Relaxed surfaces of Cd3GaS4Cl (I-4)

Miller indices refer to the conventional cell with roughly a = 5.8 Å, c = 54.2 Å. A slab's termination, or an adsorbate's site, needn't be the most stable one. Unless it was free, the lattice is the bulk crystal's, which may come from another functional.

A (001) slab (12 Cd, 4 Cl, 4 Ga and 16 S atoms), relaxed in r2SCAN+rVV10:
36
Lattice="5.7811 0 0 0 5.7811 0 0 0 38.6211" pbc="T T F"
Cl 4.281 1.165 7.134
Cl 1.5 4.616 7.134
Ga 0 0 8.122
S 1.295 1.568 9.267
S 4.486 4.213 9.267
Cd 2.891 0 10.337
Ga 0 2.891 10.545
S 4.399 1.552 11.873
S 1.382 4.229 11.873
Cd 0 0 13.311
Cd 2.891 2.891 13.392
S 1.451 1.411 14.842
S 4.33 4.37 14.842
Cd 0 2.891 16.294
Cd 2.891 0 16.369
S 4.349 1.46 17.821
S 1.432 4.321 17.821
Cd 0 0 19.311
Cd 2.891 2.891 19.311
S 1.46 1.432 20.8
S 4.321 4.349 20.8
Cd 2.891 0 22.327
Cd 0 2.891 22.252
S 4.37 1.451 23.779
S 1.411 4.33 23.779
Cd 2.891 2.891 25.229
Cd 0 0 25.31
S 1.552 1.382 26.749
S 4.229 4.399 26.749
Ga 2.891 0 28.076
Cd 0 2.891 28.284
S 4.213 1.295 29.354
S 1.568 4.486 29.354
Ga 0 0 30.499
Cl 1.165 1.5 31.487
Cl 4.616 4.281 31.487

A (001) slab (24 Cd, 8 Cl, 8 Ga and 32 S atoms), relaxed in r2SCAN+rVV10 with the first 38 atoms held:
72
Lattice="5.7811 0 0 0 5.7811 0 0 0 65.1792" pbc="T T F"
Cd 0 0 19.311
Cd 2.891 2.891 19.311
S 1.46 1.432 20.797
S 4.321 4.349 20.797
Cd 0 2.891 22.246
Cd 2.891 0 22.321
S 4.37 1.452 23.771
S 1.411 4.329 23.771
Cd 2.891 2.891 25.219
Cd 0 0 25.298
S 1.554 1.379 26.734
S 4.227 4.402 26.734
Ga 2.891 0 28.069
Cd 0 2.891 28.256
S 4.214 1.306 29.339
S 1.567 4.475 29.339
Ga 0 0 30.473
Cl 1.215 1.485 31.431
Cl 4.566 4.296 31.431
Cl 4.375 1.675 33.748
Cl 1.406 4.106 33.748
Ga 2.891 2.891 34.706
S 1.584 1.324 35.84
S 4.197 4.457 35.84
Cd 0 2.891 36.923
Ga 2.891 0 37.11
S 4.269 1.337 38.445
S 1.512 4.444 38.445
Cd 2.891 2.891 39.881
Cd 0 0 39.96
S 1.439 1.48 41.409
S 4.342 4.302 41.409
Cd 2.891 0 42.858
Cd 0 2.891 42.933
S 4.322 1.43 44.382
S 1.459 4.351 44.382
Cd 0 0 45.869
Cd 2.891 2.891 45.869
Cl 4.281 1.165 7.134
Cl 1.5 4.616 7.134
Ga 0 0 8.122
S 1.295 1.568 9.267
S 4.486 4.213 9.267
Cd 2.891 0 10.337
Ga 0 2.891 10.545
S 4.399 1.552 11.873
S 1.382 4.229 11.873
Cd 0 0 13.311
Cd 2.891 2.891 13.392
S 1.451 1.411 14.842
S 4.33 4.37 14.842
Cd 0 2.891 16.294
Cd 2.891 0 16.369
S 4.349 1.46 17.821
S 1.432 4.321 17.821
S 1.43 1.459 47.358
S 4.351 4.323 47.358
Cd 2.891 0 48.81
Cd 0 2.891 48.885
S 4.301 1.44 50.337
S 1.48 4.341 50.337
Cd 0 0 51.787
Cd 2.891 2.891 51.868
S 1.338 1.509 53.307
S 4.443 4.272 53.307
Ga 0 2.891 54.634
Cd 2.891 0 54.842
S 4.459 1.595 55.912
S 1.322 4.186 55.912
Ga 2.891 2.891 57.057
Cl 1.725 1.39 58.045
Cl 4.056 4.391 58.045
